Relaxed structures from a DFT study of HfCl4 adsorbed on bare β-Mo2N(001)

They can include metastable forms and reference structures, such as a clean host or a free molecule. Learned potentials proposed many of the starting structures, and made any amorphous part.

A slab (Cl4HfMo64N32), relaxed in r2SCAN+rVV10 with the first 48 atoms held:
101
Lattice="12.0144 0 0 0 12.0144 0 0 0 27" pbc="T T F"
Mo 3.004 0 5
Mo 9.011 0 5
Mo 0 3.004 5
Mo 6.007 3.004 5
Mo 3.004 6.007 5
Mo 9.011 6.007 5
Mo 0 9.011 5
Mo 6.007 9.011 5
N 4.505 1.502 5.111
N 10.513 1.502 5.111
N 1.502 4.505 5.111
N 7.509 4.505 5.111
N 4.505 7.509 5.111
N 10.513 7.509 5.111
N 1.502 10.513 5.111
N 7.509 10.513 5.111
Mo 0 0 5.221
Mo 6.007 0 5.221
Mo 3.004 3.004 5.221
Mo 9.011 3.004 5.221
Mo 0 6.007 5.221
Mo 6.007 6.007 5.221
Mo 3.004 9.011 5.221
Mo 9.011 9.011 5.221
Mo 1.502 1.502 6.975
Mo 7.509 1.502 6.975
Mo 4.505 4.505 6.975
Mo 10.513 4.505 6.975
Mo 1.502 7.509 6.975
Mo 7.509 7.509 6.975
Mo 4.505 10.513 6.975
Mo 10.513 10.513 6.975
N 3.004 0 7.085
N 9.011 0 7.085
N 0 3.004 7.085
N 6.007 3.004 7.085
N 3.004 6.007 7.085
N 9.011 6.007 7.085
N 0 9.011 7.085
N 6.007 9.011 7.085
Mo 4.505 1.502 7.196
Mo 10.513 1.502 7.196
Mo 1.502 4.505 7.196
Mo 7.509 4.505 7.196
Mo 4.505 7.509 7.196
Mo 10.513 7.509 7.196
Mo 1.502 10.513 7.196
Mo 7.509 10.513 7.196
N 7.511 1.5 9.045
N 10.511 10.514 9.045
N 1.488 1.497 9.072
N 4.501 4.51 9.083
N 10.508 4.492 9.071
N 1.506 7.505 9.082
N 7.514 7.522 9.072
N 4.519 10.518 9.072
Mo 6.035 0.022 9.158
Mo 2.982 3.006 9.188
Mo 8.989 2.976 9.157
Mo 0.002 5.986 9.188
Mo 6.005 6.029 9.188
Mo 3.025 9.009 9.188
Mo 9.033 9.039 9.157
Mo 11.986 11.992 9.158
Mo 3.003 0 9.296
Mo 9.011 0 9.325
Mo 0.021 3.025 9.301
Mo 5.993 3.017 9.304
Mo 3.004 6.007 9.312
Mo 9.011 6.007 9.296
Mo 0.014 8.997 9.304
Mo 5.986 8.99 9.3
Mo 4.487 1.499 10.955
Mo 1.504 4.508 10.96
Mo 7.512 4.524 10.955
Mo 4.503 7.507 10.96
Mo 10.509 7.491 10.955
Mo 1.52 10.516 10.955
Mo 1.573 1.534 11.057
Mo 7.532 1.478 11.125
Mo 10.52 1.509 11.055
Mo 4.527 4.484 11.064
Mo 10.546 4.576 11.057
Mo 7.476 7.438 11.057
Mo 1.481 7.53 11.063
Mo 4.435 10.48 11.057
Mo 7.502 10.505 11.055
Mo 10.488 10.538 11.126
N 5.92 0.004 11.248
N 9.006 3.09 11.247
N 9.015 8.925 11.247
N 0.086 12.01 11.248
N 3.016 3.037 11.396
N 0.033 6.02 11.396
N 5.974 5.995 11.396
N 2.991 8.978 11.396
Hf 9.009 0.002 13.144
Cl 7.286 1.724 13.64
Cl 10.732 1.723 13.579
Cl 7.288 10.293 13.579
Cl 10.732 10.294 13.643

A slab (Cl4HfMo64N32), relaxed in rev-vdW-DF2 with the first 48 atoms held:
101
Lattice="12.0456 0 0 0 12.0456 0 0 0 27.0702" pbc="T T F"
Mo 3.012 0 5.013
Mo 9.034 0 5.013
Mo 0 3.012 5.013
Mo 6.023 3.012 5.013
Mo 3.012 6.023 5.013
Mo 9.034 6.023 5.013
Mo 0 9.034 5.013
Mo 6.023 9.034 5.013
N 4.517 1.506 5.124
N 10.54 1.506 5.124
N 1.506 4.517 5.124
N 7.529 4.517 5.124
N 4.517 7.529 5.124
N 10.54 7.529 5.124
N 1.506 10.54 5.124
N 7.529 10.54 5.124
Mo 0 0 5.235
Mo 6.023 0 5.235
Mo 3.012 3.012 5.235
Mo 9.034 3.012 5.235
Mo 0 6.023 5.235
Mo 6.023 6.023 5.235
Mo 3.012 9.034 5.235
Mo 9.034 9.034 5.235
Mo 1.506 1.506 6.993
Mo 7.529 1.506 6.993
Mo 4.517 4.517 6.993
Mo 10.54 4.517 6.993
Mo 1.506 7.529 6.993
Mo 7.529 7.529 6.993
Mo 4.517 10.54 6.993
Mo 10.54 10.54 6.993
N 3.012 0 7.103
N 9.034 0 7.103
N 0 3.012 7.103
N 6.023 3.012 7.103
N 3.012 6.023 7.103
N 9.034 6.023 7.103
N 0 9.034 7.103
N 6.023 9.034 7.103
Mo 4.517 1.506 7.215
Mo 10.54 1.506 7.215
Mo 1.506 4.517 7.215
Mo 7.529 4.517 7.215
Mo 4.517 7.529 7.215
Mo 10.54 7.529 7.215
Mo 1.506 10.54 7.215
Mo 7.529 10.54 7.215
N 1.507 1.505 9.073
N 7.519 1.503 9.098
N 4.514 4.508 9.098
N 10.536 4.521 9.107
N 1.509 7.539 9.098
N 7.532 7.525 9.107
N 4.516 10.542 9.073
N 10.55 10.543 9.098
Mo 0.025 0.019 9.188
Mo 2.994 2.987 9.186
Mo 9.019 3.014 9.208
Mo 6.025 6.007 9.207
Mo 12.044 6.039 9.208
Mo 9.05 9.032 9.207
Mo 3.03 9.058 9.187
Mo 5.999 12.027 9.187
Mo 3.011 0 9.336
Mo 9.034 0 9.317
Mo 6.036 3.024 9.319
Mo 12.034 3.023 9.323
Mo 3.012 6.023 9.317
Mo 9.035 6.023 9.329
Mo 6.035 9.023 9.323
Mo 12.033 9.021 9.319
Mo 10.52 1.507 10.995
Mo 1.505 4.537 10.995
Mo 7.53 4.519 10.999
Mo 4.518 7.508 10.995
Mo 10.539 7.528 10.999
Mo 7.549 10.54 10.995
Mo 4.52 1.509 11.091
Mo 7.59 1.535 11.089
Mo 10.556 4.502 11.096
Mo 4.546 4.579 11.089
Mo 1.478 7.467 11.089
Mo 7.514 7.544 11.095
Mo 1.503 10.537 11.092
Mo 10.478 10.512 11.089
Mo 1.527 1.483 11.157
Mo 4.495 10.562 11.158
N 11.965 0.006 11.283
N 3.006 3.091 11.28
N 3.017 8.954 11.282
N 6.103 12.04 11.281
N 9.042 3.041 11.411
N 6.053 6.031 11.412
N 12.017 6.016 11.411
N 9.027 9.005 11.412
Hf 3.012 -0.001 13.198
Cl 4.738 1.729 13.615
Cl 1.285 10.317 13.615
Cl 1.279 1.728 13.671
Cl 4.745 10.319 13.672

A slab (Cl4HfMo64N32), relaxed in vdW-DF2 with the first 48 atoms held:
101
Lattice="12.3616 0 0 0 12.3616 0 0 0 27.7803" pbc="T T F"
Mo 3.091 0 5.144
Mo 9.271 0 5.144
Mo 0 3.091 5.144
Mo 6.181 3.091 5.144
Mo 3.091 6.181 5.144
Mo 9.271 6.181 5.144
Mo 0 9.271 5.144
Mo 6.181 9.271 5.144
N 4.635 1.545 5.259
N 10.817 1.545 5.259
N 1.545 4.635 5.259
N 7.726 4.635 5.259
N 4.635 7.726 5.259
N 10.817 7.726 5.259
N 1.545 10.817 5.259
N 7.726 10.817 5.259
Mo 0 0 5.372
Mo 6.181 0 5.372
Mo 3.091 3.091 5.372
Mo 9.271 3.091 5.372
Mo 0 6.181 5.372
Mo 6.181 6.181 5.372
Mo 3.091 9.271 5.372
Mo 9.271 9.271 5.372
Mo 1.545 1.545 7.177
Mo 7.726 1.545 7.177
Mo 4.635 4.635 7.177
Mo 10.817 4.635 7.177
Mo 1.545 7.726 7.177
Mo 7.726 7.726 7.177
Mo 4.635 10.817 7.177
Mo 10.817 10.817 7.177
N 3.091 0 7.29
N 9.271 0 7.29
N 0 3.091 7.29
N 6.181 3.091 7.29
N 3.091 6.181 7.29
N 9.271 6.181 7.29
N 0 9.271 7.29
N 6.181 9.271 7.29
Mo 4.635 1.545 7.404
Mo 10.817 1.545 7.404
Mo 1.545 4.635 7.404
Mo 7.726 4.635 7.404
Mo 4.635 7.726 7.404
Mo 10.817 7.726 7.404
Mo 1.545 10.817 7.404
Mo 7.726 10.817 7.404
N 1.547 1.544 9.321
N 4.634 10.819 9.321
Mo 0.036 0.027 9.44
N 7.708 1.537 9.352
Mo 3.064 3.055 9.438
N 4.627 4.618 9.352
N 10.812 4.64 9.364
N 1.554 7.745 9.352
N 7.73 7.722 9.364
Mo 3.118 9.307 9.44
N 10.835 10.825 9.352
Mo 6.146 12.335 9.439
Mo 9.251 3.09 9.46
Mo 0.001 6.202 9.46
Mo 6.181 6.16 9.46
Mo 9.292 9.271 9.459
Mo 3.09 0.001 9.626
Mo 9.271 0 9.601
Mo 6.212 3.121 9.607
Mo 12.346 3.106 9.613
Mo 3.091 6.181 9.601
Mo 9.272 6.181 9.621
Mo 12.331 9.241 9.607
Mo 6.197 9.255 9.613
Mo 10.799 1.535 11.3
Mo 7.729 4.638 11.307
Mo 1.556 4.653 11.299
Mo 4.625 7.708 11.299
Mo 10.815 7.724 11.307
Mo 7.744 10.827 11.299
Mo 4.639 1.549 11.405
Mo 7.812 1.599 11.397
Mo 10.841 4.612 11.408
Mo 4.69 4.722 11.397
Mo 1.492 7.64 11.397
Mo 7.702 7.75 11.407
Mo 1.542 10.812 11.406
Mo 10.73 10.763 11.397
Mo 1.579 1.51 11.469
Mo 4.601 10.851 11.47
N 6.277 0.002 11.57
N 3.092 3.186 11.57
N 3.088 9.175 11.572
N 12.265 12.36 11.572
N 9.29 3.132 11.729
N 6.223 6.2 11.73
N 12.321 6.162 11.729
N 9.252 9.23 11.729
Hf 3.091 -0.001 13.59
Cl 4.847 1.757 14.044
Cl 1.334 10.604 14.044
Cl 1.324 1.767 14.07
Cl 4.858 10.596 14.071
